Relaxed surfaces of Y3Pd2 (R-3)

Miller indices refer to the conventional cell with roughly a = 8.9 Å, c = 16.3 Å. A slab's termination, or an adsorbate's site, needn't be the most stable one. Unless it was free, the lattice is the bulk crystal's, which may come from another functional.

A (10-11) slab (12 Pd and 18 Y atoms), relaxed in r2SCAN:
30
Lattice="7.4907 0 0 -2.3518 7.1119 0 0 0 27.8758" pbc="T T F"
Pd 5.977 1.957 7.82
Y 3.883 0.021 7.905
Y 3.809 3.787 8.312
Y -2.221 7.058 9.043
Y 0.139 3.809 9.376
Pd 2.351 1.716 9.553
Pd 2.595 5.733 9.983
Y 5.174 1.662 10.573
Pd 5.258 4.724 10.716
Pd 0.417 1.677 11.607
Y 0.253 6.659 11.635
Y 2.647 3.523 11.905
Y 4.203 6.573 12.845
Y -1.133 3.63 13.214
Pd 4.232 1.254 13.348
Pd 3.694 3.844 14.527
Y 1.568 1.469 14.662
Y 1.371 5.637 15.031
Y 5.279 1.575 15.971
Y 5.321 5.551 16.241
Pd 0.018 3.421 16.269
Pd 2.668 0.374 17.16
Y 2.752 3.436 17.303
Pd 2.979 6.477 17.892
Pd 5.575 3.382 18.323
Y 0.297 1.289 18.499
Y 0.304 5.152 18.833
Y 4.117 1.311 19.564
Y 4.043 5.078 19.97
Pd 1.949 3.141 20.056

A (0001) slab (24 Pd and 36 Y atoms), relaxed in r2SCAN:
60
Lattice="8.7743 0 0 0 15.1975 0 0 0 26.3359" pbc="T T F"
Y 8.76 15.174 7.576
Y 3.323 4.551 8.946
Y 2.224 10.094 8.93
Y 3.213 0.712 9.046
Y 7.608 8.211 8.969
Pd 0.89 2.284 9.139
Y 6.596 2.471 9.094
Y 7.719 12.038 9.086
Pd 1.518 13.279 9.137
Pd 6.376 14.817 9.173
Pd 1.695 7.314 9.33
Pd 6.004 5.468 9.352
Pd 5.445 10.085 9.362
Y 4.348 12.738 9.764
Y 0.034 5.028 9.906
Y 4.39 7.624 10.695
Y 8.772 0.006 10.933
Pd 2.56 5.512 11.524
Pd 7.16 7.083 11.519
Pd 3.466 10.276 11.48
Pd 6.864 13.08 11.537
Pd 2.765 14.611 11.529
Pd 7.889 2.7 11.585
Y 5.375 0.6 11.936
Y 2.204 2.66 11.925
Y 1.024 8.222 11.946
Y 1.179 11.965 11.925
Y 5.535 4.407 11.955
Y 6.611 10.204 11.976
Y 4.377 12.642 13.116
Y 0.011 5.088 13.22
Y 7.786 1.933 14.4
Y 3.208 5.765 14.411
Y 6.551 7.526 14.36
Y 3.363 9.509 14.39
Y 7.626 13.323 14.381
Y 2.183 15.071 14.411
Pd 1.622 3.12 14.807
Pd 6.298 4.651 14.799
Pd 6.001 10.647 14.817
Pd 1.827 12.218 14.812
Pd 5.272 15.03 14.751
Pd 0.921 7.454 14.856
Y 4.389 2.527 15.403
Y 8.772 10.106 15.641
Y 4.353 12.703 16.43
Y 0.039 4.993 16.572
Pd 7.717 7.646 16.974
Pd 2.692 10.416 17.006
Pd 7.158 12.263 16.984
Y 6.565 0.062 17.242
Pd 3.498 0.249 17.197
Pd 6.786 2.913 17.163
Pd 2.869 4.451 17.199
Y 5.442 5.692 17.25
Y 1.174 1.821 17.29
Y 2.163 7.636 17.405
Y 5.554 9.52 17.367
Y 1.064 13.179 17.39
Y 4.401 2.556 18.76

A (11-20) slab (36 Pd and 54 Y atoms), relaxed in r2SCAN:
90
Lattice="11.5368 0 0 3.6192 14.5377 0 0 0 28.4614" pbc="T T F"
Y 11.936 9.941 7.724
Y 10.033 2.889 7.85
Y 2.48 6.293 8.173
Y 10.16 6.783 8.688
Pd 13.664 11.84 8.689
Y 6.684 4.907 8.92
Y 12.017 14.149 8.858
Pd 11.864 4.635 8.977
Y 8.615 12.221 8.955
Pd 4.876 7.065 9.249
Pd 6.448 14.251 9.375
Pd 7.869 2.389 9.54
Pd 9.843 9.648 9.47
Pd 12.501 8.134 9.818
Y 7.123 8.804 9.802
Y 3.49 9.545 9.848
Y 5.168 1.451 9.886
Y 1.619 2.307 9.929
Pd 10.446 1.269 10.197
Pd 4.075 4.351 10.33
Pd 6.158 11.524 10.364
Y 3.721 13.26 10.611
Y 11.921 11.291 10.905
Pd 8.032 6.297 10.964
Pd 9.937 13.525 11.008
Y 9.937 4.071 11.14
Y 1.61 5.702 11.332
Y 10.238 8.013 11.883
Y 5.069 6.707 11.991
Y 6.914 13.901 12.043
Y 8.293 0.728 12.113
Y 6.61 3.683 12.103
Y 8.606 10.965 12.122
Pd 7.24 8.446 12.813
Pd 5.404 1.049 12.905
Y 5.19 10.589 12.913
Y 3.342 3.132 13.089
Y 11.563 1.427 13.176
Y 13.509 8.751 13.17
Pd 11.069 10.471 13.597
Pd 9.07 3.144 13.797
Pd 4.761 13.334 13.857
Pd 2.952 5.998 13.977
Y 8.315 6.007 14.049
Y 13.632 12.294 14.026
Y 11.704 4.896 14.412
Y 10.007 13.147 14.435
Pd 5.531 4.905 14.485
Pd 7.342 12.107 14.604
Pd 10.95 7.759 14.665
Pd 8.95 0.432 14.865
Y 6.51 2.152 15.292
Y 8.456 9.476 15.286
Y 5.141 7.771 15.373
Y 3.293 0.314 15.549
Pd 1.243 2.458 15.648
Pd 3.079 9.854 15.557
Y 11.726 10.175 16.349
Y 15.033 14.476 16.34
Y 1.873 7.22 16.358
Y 5.188 11.54 16.419
Y 3.414 4.196 16.47
Y 9.782 2.89 16.579
Y 6.873 5.201 17.129
Y 10.083 6.833 17.321
Pd 11.987 4.606 17.497
Pd 13.701 11.915 17.454
Y 11.718 14.15 17.556
Y 8.381 12.181 17.851
Pd 4.408 6.552 18.132
Pd 5.944 13.917 18.098
Pd 9.574 9.635 18.264
Y 6.864 8.596 18.533
Y 4.993 1.358 18.614
Pd 7.519 2.769 18.644
Y 3.315 9.453 18.576
Y 1.36 2.099 18.66
Pd 12.151 8.514 18.921
Pd 10.176 1.255 18.992
Pd 5.654 11.19 19.086
Pd 3.607 3.838 19.213
Y 1.798 5.996 19.542
Pd 8.156 6.268 19.485
Y 3.487 13.22 19.506
Y 11.621 11.292 19.603
Y 9.86 4.12 19.773
Pd 9.975 13.601 19.773
Y 6.003 4.61 20.288
Y 9.987 8.014 20.612
Y 8.083 0.962 20.738

A (10-10) slab (30 Pd and 45 Y atoms), relaxed in r2SCAN:
75
Lattice="8.7743 0 0 0 16.5539 0 0 0 26.9014" pbc="T T F"
Y 7.669 9.827 7.817
Pd 6.833 12.662 8.005
Y 0.976 6.651 8.056
Y 4.289 11.086 8.234
Pd 1.769 14.967 8.186
Y 1.958 1.224 8.362
Y 4.514 14.518 8.38
Pd 7.687 1.584 8.476
Y 4.468 7.695 8.475
Y 6.633 4.386 8.587
Pd 1.894 9.429 8.697
Pd 0.665 3.851 8.773
Pd 7.205 7.173 9.038
Y 7.879 15.364 9.086
Y 1.112 12.305 9.169
Pd 5.97 9.504 10.156
Y 5.368 1.211 10.299
Y 3.133 4.349 10.288
Pd 2.531 7.168 10.463
Pd 3.518 12.695 10.608
Y 6.606 12.298 10.719
Y 0.037 8.919 10.903
Y 8.722 2.129 10.98
Pd 5.317 14.965 11.026
Y 2.178 15.345 10.997
Y 8.724 5.535 11.094
Pd 2.747 1.646 11.316
Pd 6.159 3.887 11.303
Y 3.406 9.846 11.445
Y 5.559 6.749 11.678
Y 7.611 15.316 12.731
Y 0.988 12.301 12.766
Pd 1.643 3.903 12.925
Pd 6.83 1.613 13.021
Y 2.283 6.776 13.346
Pd 7.873 7.158 13.357
Y 4.381 13.185 13.397
Y 4.387 0 13.451
Y 4.394 3.369 13.505
Pd 0.901 9.396 13.545
Y 6.491 9.778 13.555
Pd 1.944 14.941 13.88
Pd 7.131 12.651 13.977
Y 7.787 4.253 14.135
Y 1.163 1.238 14.17
Y 3.215 9.805 15.223
Y 5.369 6.707 15.456
Pd 2.615 12.667 15.598
Pd 6.028 14.908 15.585
Y 0.051 11.018 15.807
Y 6.597 1.209 15.904
Pd 3.457 1.589 15.876
Y 0.053 14.425 15.921
Y 8.738 7.635 15.998
Y 2.168 4.256 16.183
Pd 5.256 3.859 16.294
Pd 6.243 9.386 16.438
Y 5.641 12.205 16.614
Y 3.407 15.343 16.602
Pd 2.805 7.05 16.745
Y 7.662 4.249 17.733
Y 0.896 1.19 17.816
Pd 1.569 9.381 17.863
Pd 8.109 12.703 18.128
Pd 6.881 7.125 18.205
Y 2.141 12.168 18.314
Y 4.307 8.858 18.427
Pd 1.088 14.97 18.426
Y 4.261 2.036 18.521
Y 6.817 15.33 18.539
Pd 7.006 1.587 18.716
Y 4.486 5.468 18.668
Y 7.799 9.903 18.845
Pd 1.942 3.892 18.897
Y 1.105 6.726 19.085
